Relaxed point defects in Ti3Ga2O (P4132)

Each is one defect in a periodic cell, named by the atoms that it adds and removes. Nearby atoms may have rearranged, and its site needn't be the most stable one. Unless it was free, the lattice is the bulk crystal's, which may come from another functional.

One interstitial He atom (Ga8HeO4Ti12), relaxed in r2SCAN with the lattice free:
25
Lattice="-0.0027 -6.8886 -0.0135 6.8994 6.8918 0.0573 0.0466 6.9025 6.8736" pbc="T T T"
Ti 6.162 4.965 0.44
Ga 0.539 0.492 0.503
Ti 1.473 -3.734 0.841
O 4.386 -0.841 0.887
Ga 5.7 2.245 1.243
Ti 3.216 0.878 1.408
Ti 3.802 4.289 1.983
Ga 1.271 -1.259 2.177
O 2.645 2.594 2.564
Ti 5.525 6.596 2.626
Ga 6.452 3.922 3.035
Ti 0.95 1.421 3.104
Ti 4.385 2.044 3.727
Ga 2.948 6.494 3.848
Ti 2.077 3.742 4.286
O 6.107 7.72 4.294
Ga 4.54 4.821 4.519
Ti 0.406 -0.827 4.843
Ti 6.759 9.252 5.458
Ga 2.289 1.214 5.628
He 6.006 10.794 5.777
O 1.016 4.378 6.019
Ti 4.965 7.177 6.024
Ga 3.932 9.805 6.385
Ti 2.739 5.471 6.556
